Relaxed structures: I4/mmm VNi3(001) on Pnnm CrB4(101)

5 cells of VNi3(001) on 2 of CrB4(101), with [2-10] along [1-1-1]; the film is strained by −0.2% and −1.0% in the plane and +0.7% along its normal. The learned potential PET-MAD placed the film on the substrate, for up to three pairs of terminations. DFT then relaxed up to 6 Å on each side of the interface, with the rest of the substrate held and the rest of the film rigid, and the same atoms of each slab alone.

The interface (80 B, 20 Cr, 60 Ni and 20 V atoms), relaxed in r2SCAN+rVV10:
180
Lattice="5.4516 5.4993 0 -5.4516 5.4993 0 0 0 38.4" pbc="T T F"
B -0.941 2.125 6.885
B -1.78 4.875 6.887
B 3.671 4.875 6.887
B -0.941 7.624 6.885
B 0.681 2.382 7.052
B -3.4 5.134 7.053
B 2.052 5.134 7.053
B 0.681 7.881 7.052
Cr 0 0.33 7.364
Cr -2.72 3.079 7.362
Cr 2.731 3.079 7.362
Cr 0 5.829 7.364
B -0.724 3.733 7.566
B -1.999 6.481 7.567
B 3.453 6.481 7.567
B -0.724 9.232 7.566
B 0.976 3.998 7.733
B -3.697 6.746 7.732
B 1.755 6.746 7.732
B 0.975 9.497 7.733
B -1.737 3.457 9.133
B -0.987 6.208 9.134
B 4.465 6.208 9.134
B -1.737 8.957 9.133
B 0.707 1 9.303
B -3.43 3.751 9.305
B 2.022 3.751 9.305
B 0.707 6.499 9.303
Cr -0.001 4.406 9.719
Cr -2.724 7.156 9.718
Cr 2.728 7.156 9.718
Cr -0.001 9.905 9.719
B -0.712 2.298 10.099
B -2.014 5.049 10.098
B 3.438 5.049 10.098
B -0.712 7.797 10.099
B 0.983 2.567 10.248
B -3.708 5.315 10.248
B 1.743 5.315 10.248
B 0.983 8.066 10.248
B -1.744 2.036 11.569
B -0.982 4.786 11.569
B 4.47 4.786 11.569
B -1.744 7.535 11.569
B 2.009 2.287 11.72
B -4.734 5.036 11.72
B 0.717 5.036 11.72
B 2.009 7.786 11.72
Cr 0 2.944 12.117
Cr -2.726 5.694 12.117
Cr 2.726 5.694 12.117
Cr 0 8.443 12.117
B -0.717 0.851 12.515
B -2.009 3.601 12.515
B 3.443 3.601 12.515
B -0.717 6.351 12.515
B 0.982 1.102 12.666
B -3.708 3.852 12.666
B 1.744 3.852 12.666
B 0.982 6.601 12.666
B -0.991 3.302 13.999
B -1.742 6.05 13.989
B 3.71 6.05 14.006
B -0.986 8.807 13.998
B 0.713 9.059 14.148
B 0.714 3.566 14.15
B -3.445 6.312 14.15
B 2.011 6.315 14.163
Cr -2.732 4.204 14.529
Cr 2.722 4.211 14.544
Cr -0.002 6.956 14.533
Cr -0.006 1.473 14.564
B -2.03 2.124 14.938
B -0.713 4.874 14.924
B -2.026 7.609 14.917
B 4.729 4.864 14.956
B 1.736 2.402 15.106
B -4.468 5.138 15.104
B 0.989 5.144 15.111
B 1.725 7.899 15.119
B -1.764 4.596 16.415
B -1.017 7.316 16.397
B -0.991 1.821 16.46
B 3.699 4.594 16.504
B 0.744 2.097 16.598
B -3.45 4.861 16.58
B 1.997 4.87 16.612
B 0.698 7.618 16.601
Cr 0.016 0.042 16.925
Cr 2.736 2.785 16.944
Cr -2.695 2.778 16.991
Cr -0.019 5.537 16.975
B -0.693 3.441 17.228
B -2.087 6.088 17.241
B -0.651 8.798 17.226
B 3.424 6.135 17.33
B 0.959 3.715 17.572
B -3.708 6.478 17.61
B 1.727 6.515 17.617
B 0.917 9.288 17.665
V -0.171 1.997 18.907
Ni -1.356 4.387 18.894
Ni 0.083 7.519 18.887
V 4.242 4.352 18.984
Ni 1.97 3.163 19.242
Ni -4.409 5.374 19.189
Ni 3.006 6.535 19.219
V 0.941 5.25 19.31
V -2.197 6.657 19.31
V 2.08 8.712 19.426
Ni 4.76 5.962 20.938
Ni 1.466 1.541 20.973
Ni -1.722 2.646 20.953
Ni 0.372 3.709 20.995
Ni 2.62 4.841 20.99
Ni -2.805 4.885 20.957
Ni -0.652 5.946 20.962
Ni 1.464 7.043 21.004
Ni -1.731 8.202 20.98
Ni 0.376 9.277 20.962
V 2.043 3.196 22.747
V -4.496 5.4 22.749
Ni -2.313 6.518 22.746
Ni 2.057 8.712 22.727
Ni -0.139 2.083 22.768
V -1.218 4.309 22.791
Ni 4.23 4.325 22.775
Ni 0.966 5.385 22.755
V 3.142 6.508 22.754
V -0.137 7.607 22.784
Ni 1.503 1.555 24.545
Ni -1.768 2.655 24.545
Ni 0.413 3.755 24.545
Ni -2.858 4.855 24.545
Ni 2.593 4.855 24.545
Ni -0.678 5.954 24.545
Ni 4.774 5.954 24.545
Ni 1.503 7.054 24.545
Ni -1.768 8.154 24.545
Ni 0.413 9.254 24.545
V -0.132 2.105 26.335
Ni 2.048 3.205 26.335
Ni -1.223 4.305 26.335
V 4.229 4.305 26.335
Ni -4.494 5.404 26.335
V 0.958 5.404 26.335
V -2.313 6.504 26.335
Ni 3.139 6.504 26.335
Ni -0.132 7.604 26.335
V 2.048 8.704 26.335
Ni 1.504 1.554 28.099
Ni -1.767 2.654 28.099
Ni 0.413 3.754 28.102
Ni -2.858 4.854 28.102
Ni 2.594 4.854 28.099
Ni -0.677 5.954 28.099
Ni 4.775 5.954 28.102
Ni 1.504 7.054 28.102
Ni -1.767 8.153 28.102
Ni 0.413 9.253 28.099
Ni -0.133 2.106 29.896
V 2.049 3.205 29.904
V -1.222 4.305 29.904
Ni 4.229 4.305 29.896
V -4.493 5.405 29.904
Ni 0.958 5.405 29.896
Ni -2.313 6.505 29.896
V 3.139 6.505 29.904
V -0.132 7.605 29.904
Ni 2.048 8.705 29.896
Ni 1.504 1.555 31.566
Ni -1.767 2.655 31.566
Ni 0.415 3.755 31.564
Ni -2.856 4.855 31.564
Ni 2.595 4.854 31.566
Ni -0.677 5.954 31.566
Ni 4.776 5.955 31.564
Ni 1.505 7.055 31.564
Ni -1.766 8.155 31.564
Ni 0.414 9.254 31.566

The strained slab of I4/mmm VNi3(001) alone (60 Ni and 20 V atoms), relaxed in r2SCAN+rVV10:
80
Lattice="5.4516 5.4993 0 -5.4516 5.4993 0 0 0 25.6" pbc="T T F"
V -0.199 2.124 6.577
V 4.163 4.323 6.577
V 0.891 5.424 6.577
V -2.379 6.524 6.577
V 1.983 8.723 6.577
Ni 1.982 3.224 6.677
Ni -1.289 4.323 6.677
Ni -4.56 5.423 6.676
Ni 3.072 6.523 6.677
Ni -0.199 7.623 6.677
Ni 1.436 1.574 8.377
Ni -1.835 2.674 8.377
Ni 0.346 3.773 8.383
Ni -2.925 4.873 8.383
Ni 2.527 4.873 8.377
Ni -0.744 5.973 8.378
Ni 4.707 5.973 8.383
Ni 1.436 7.073 8.383
Ni -1.835 8.173 8.383
Ni 0.346 9.273 8.377
Ni -0.199 2.124 10.165
V 1.981 3.224 10.198
V -1.29 4.323 10.198
Ni 4.163 4.324 10.165
V -4.56 5.423 10.198
Ni 0.891 5.423 10.165
Ni -2.38 6.523 10.165
V 3.072 6.523 10.198
V -0.199 7.623 10.198
Ni 1.982 8.723 10.165
Ni 1.436 1.574 11.963
Ni -1.835 2.674 11.963
Ni 0.346 3.773 11.963
Ni -2.925 4.873 11.963
Ni 2.527 4.873 11.963
Ni -0.744 5.973 11.963
Ni 4.707 5.973 11.963
Ni 1.436 7.073 11.963
Ni -1.835 8.173 11.963
Ni 0.346 9.273 11.963
V -0.199 2.124 13.753
Ni 1.982 3.224 13.753
Ni -1.289 4.323 13.753
V 4.162 4.323 13.753
Ni -4.56 5.423 13.753
V 0.891 5.423 13.753
V -2.38 6.523 13.753
Ni 3.072 6.523 13.753
Ni -0.199 7.623 13.753
V 1.982 8.723 13.753
Ni 1.437 1.573 15.518
Ni -1.834 2.673 15.518
Ni 0.347 3.773 15.521
Ni -2.924 4.873 15.521
Ni 2.527 4.873 15.518
Ni -0.744 5.973 15.518
Ni 4.708 5.973 15.521
Ni 1.437 7.072 15.521
Ni -1.834 8.172 15.521
Ni 0.347 9.272 15.518
Ni -0.199 2.124 17.315
V 1.982 3.224 17.323
V -1.289 4.324 17.323
Ni 4.162 4.324 17.315
V -4.56 5.424 17.323
Ni 0.891 5.424 17.315
Ni -2.38 6.524 17.315
V 3.072 6.524 17.323
V -0.199 7.623 17.323
Ni 1.982 8.723 17.315
Ni 1.438 1.573 18.985
Ni -1.833 2.673 18.985
Ni 0.348 3.774 18.982
Ni -2.923 4.874 18.982
Ni 2.528 4.873 18.985
Ni -0.743 5.973 18.985
Ni 4.71 5.974 18.982
Ni 1.439 7.073 18.982
Ni -1.832 8.173 18.982
Ni 0.347 9.272 18.985

The interface (80 B, 20 Cr, 60 Ni and 20 V atoms), relaxed in r2SCAN+rVV10:
180
Lattice="5.4516 5.4993 0 -5.4516 5.4993 0 0 0 38.4" pbc="T T F"
B -0.941 2.125 6.858
B -1.78 4.875 6.86
B 3.671 4.875 6.86
B -0.941 7.624 6.858
B 0.681 2.382 7.025
B -3.4 5.134 7.027
B 2.052 5.134 7.027
B 0.681 7.881 7.025
Cr 0 0.33 7.338
Cr -2.72 3.079 7.335
Cr 2.731 3.079 7.335
Cr 0 5.829 7.338
B -0.724 3.733 7.54
B -1.999 6.481 7.54
B 3.453 6.481 7.54
B -0.724 9.232 7.54
B 0.976 3.998 7.707
B -3.697 6.746 7.705
B 1.755 6.746 7.705
B 0.975 9.497 7.707
B -1.737 3.457 9.106
B -0.987 6.208 9.107
B 4.465 6.208 9.107
B -1.737 8.957 9.106
B 0.707 1 9.277
B -3.43 3.751 9.278
B 2.022 3.751 9.278
B 0.707 6.499 9.277
Cr -0.001 4.406 9.692
Cr -2.724 7.156 9.691
Cr 2.728 7.156 9.691
Cr -0.001 9.905 9.692
B -0.712 2.298 10.072
B -2.014 5.049 10.072
B 3.438 5.049 10.072
B -0.712 7.797 10.072
B 0.983 2.567 10.222
B -3.708 5.315 10.221
B 1.743 5.315 10.221
B 0.983 8.066 10.222
B -1.744 2.036 11.542
B -0.982 4.786 11.542
B 4.47 4.786 11.542
B -1.744 7.535 11.542
B 2.009 2.287 11.694
B -4.734 5.036 11.694
B 0.717 5.036 11.694
B 2.009 7.786 11.694
Cr 0 2.944 12.091
Cr -2.726 5.694 12.091
Cr 2.726 5.694 12.091
Cr 0 8.443 12.091
B -0.717 0.851 12.488
B -2.009 3.601 12.488
B 3.443 3.601 12.488
B -0.717 6.351 12.488
B 0.982 1.102 12.64
B -3.708 3.852 12.64
B 1.744 3.852 12.64
B 0.982 6.601 12.64
B -0.986 3.311 13.969
B -1.741 6.055 13.973
B 3.709 6.056 13.973
B -0.988 8.806 13.975
B 0.713 3.568 14.124
B -3.44 6.319 14.134
B 2.011 6.315 14.128
B 0.712 9.065 14.128
Cr 0 1.471 14.521
Cr -2.735 4.21 14.503
Cr 2.723 4.205 14.507
Cr 0 6.967 14.508
B -2.026 2.121 14.891
B -0.713 4.873 14.906
B 4.734 4.878 14.918
B -2.025 7.622 14.902
B 1.726 2.412 15.097
B -4.465 5.15 15.086
B 0.99 5.148 15.091
B 1.723 7.904 15.087
B -0.995 1.845 16.409
B -1.742 4.583 16.432
B 3.699 4.598 16.439
B -0.99 7.332 16.411
B 0.715 2.135 16.62
B -3.447 4.869 16.568
B 2.004 4.875 16.577
B 0.711 7.628 16.619
Cr -2.706 2.779 16.88
Cr 2.751 2.777 16.935
Cr -0.021 5.543 16.883
Cr -0.017 0.047 16.952
B -0.665 3.392 17.22
B -2.07 6.125 17.183
B 3.357 6.153 17.165
B -0.648 8.88 17.212
B 0.96 3.769 17.633
B -3.706 6.493 17.556
B 1.717 6.515 17.605
B 0.984 9.243 17.586
Ni -0.005 2.03 18.957
Ni -1.175 4.271 19.003
Ni 0.021 7.535 18.994
Ni -1.098 9.767 18.996
Ni -4.357 5.324 19.147
Ni 1.05 5.322 19.15
Ni -2.213 6.536 19.114
Ni 3.214 6.48 19.126
Ni 2.124 3.172 19.228
Ni 2.144 8.653 19.245
Ni 4.855 5.926 20.805
Ni -1.626 8.13 20.834
V -1.643 2.631 20.878
Ni 0.467 3.699 20.855
Ni -2.722 4.831 20.851
V 2.705 4.804 20.886
V -0.573 5.929 20.862
V -3.859 7.001 20.892
Ni 1.601 6.986 20.876
V 0.503 9.192 20.897
Ni 2.151 3.159 22.646
Ni -4.395 5.361 22.647
Ni 2.153 8.664 22.65
Ni -0.034 2.055 22.654
Ni -1.121 4.265 22.665
Ni 1.06 5.353 22.658
Ni -2.21 6.471 22.651
Ni 3.244 6.462 22.659
Ni -0.029 7.56 22.665
Ni -1.119 9.765 22.659
Ni -1.666 2.613 24.442
V 0.514 3.713 24.442
V -2.757 4.812 24.442
Ni 2.695 4.812 24.442
Ni -0.576 5.912 24.442
V 4.876 5.912 24.442
Ni -3.847 7.012 24.442
V 1.605 7.012 24.442
V -1.666 8.112 24.442
Ni 0.514 9.212 24.442
Ni -0.031 2.063 26.232
Ni 2.15 3.163 26.232
Ni -1.121 4.263 26.232
Ni -4.392 5.362 26.232
Ni 1.06 5.362 26.232
Ni -2.211 6.462 26.232
Ni 3.24 6.462 26.232
Ni -0.031 7.562 26.232
Ni 2.15 8.662 26.232
Ni -1.121 9.762 26.232
V -1.668 2.614 27.998
Ni 0.515 3.715 28.011
Ni -2.756 4.815 28.011
V 2.693 4.814 27.998
V -0.578 5.913 27.998
Ni 4.877 5.915 28.011
V -3.849 7.013 27.998
Ni 1.606 7.014 28.011
Ni -1.665 8.114 28.011
V 0.513 9.213 27.998
Ni -0.029 2.063 29.802
Ni 2.15 3.163 29.806
Ni -1.121 4.263 29.806
Ni -4.392 5.362 29.806
Ni 1.061 5.362 29.802
Ni -2.21 6.462 29.802
Ni 3.241 6.462 29.806
Ni -0.03 7.562 29.806
Ni 2.151 8.662 29.802
Ni -1.12 9.762 29.802
Ni -1.664 2.614 31.527
Ni 2.697 4.814 31.527
Ni -0.574 5.914 31.527
Ni -3.845 7.014 31.527
Ni 0.516 9.213 31.527
V 0.516 3.715 31.581
V -2.755 4.815 31.581
V 4.877 5.915 31.581
V 1.606 7.015 31.581
V -1.665 8.115 31.581

The strained slab of I4/mmm VNi3(001) alone (60 Ni and 20 V atoms), relaxed in r2SCAN+rVV10:
80
Lattice="5.4516 5.4993 0 -5.4516 5.4993 0 0 0 25.6" pbc="T T F"
Ni -0.078 2.087 6.603
Ni 2.102 3.187 6.6
Ni -1.169 4.287 6.6
Ni -4.44 5.386 6.6
Ni 1.012 5.386 6.603
Ni -2.259 6.486 6.603
Ni 3.193 6.486 6.6
Ni -0.078 7.586 6.6
Ni 2.102 8.686 6.603
Ni -1.169 9.786 6.603
Ni 0.467 3.737 8.238
Ni -2.804 4.837 8.238
Ni 4.828 5.936 8.238
Ni 1.557 7.036 8.238
Ni -1.714 8.136 8.238
V -1.714 2.637 8.284
V 2.647 4.837 8.284
V -0.624 5.936 8.284
V -3.894 7.036 8.284
V 0.467 9.236 8.284
Ni -0.078 2.087 10.069
Ni 2.102 3.187 10.071
Ni -1.169 4.287 10.071
Ni -4.44 5.386 10.071
Ni 1.012 5.386 10.069
Ni -2.259 6.486 10.069
Ni 3.193 6.486 10.071
Ni -0.078 7.586 10.071
Ni 2.102 8.686 10.069
Ni -1.169 9.786 10.069
Ni -1.714 2.637 11.846
V 0.467 3.737 11.846
V -2.804 4.837 11.846
Ni 2.647 4.837 11.846
Ni -0.624 5.936 11.846
V 4.828 5.936 11.846
Ni -3.894 7.036 11.846
V 1.557 7.036 11.846
V -1.714 8.136 11.846
Ni 0.467 9.236 11.846
Ni -0.078 2.087 13.636
Ni 2.102 3.187 13.636
Ni -1.169 4.287 13.636
Ni -4.44 5.386 13.636
Ni 1.012 5.386 13.636
Ni -2.259 6.486 13.636
Ni 3.193 6.486 13.636
Ni -0.078 7.586 13.636
Ni 2.102 8.686 13.636
Ni -1.169 9.786 13.636
V -1.716 2.638 15.402
Ni 0.468 3.739 15.415
Ni -2.803 4.839 15.415
V 2.646 4.838 15.402
V -0.625 5.937 15.402
Ni 4.829 5.939 15.415
V -3.896 7.037 15.402
Ni 1.558 7.038 15.415
Ni -1.713 8.138 15.415
V 0.465 9.237 15.402
Ni -0.077 2.087 17.206
Ni 2.103 3.187 17.21
Ni -1.168 4.287 17.21
Ni -4.439 5.386 17.21
Ni 1.014 5.386 17.206
Ni -2.257 6.486 17.206
Ni 3.193 6.486 17.21
Ni -0.078 7.586 17.21
Ni 2.104 8.686 17.206
Ni -1.167 9.786 17.206
Ni -1.712 2.638 18.93
Ni 2.649 4.838 18.93
Ni -0.622 5.938 18.93
Ni -3.893 7.038 18.93
Ni 0.469 9.238 18.93
V 0.468 3.739 18.985
V -2.803 4.839 18.985
V 4.83 5.939 18.985
V 1.559 7.039 18.985
V -1.712 8.139 18.985
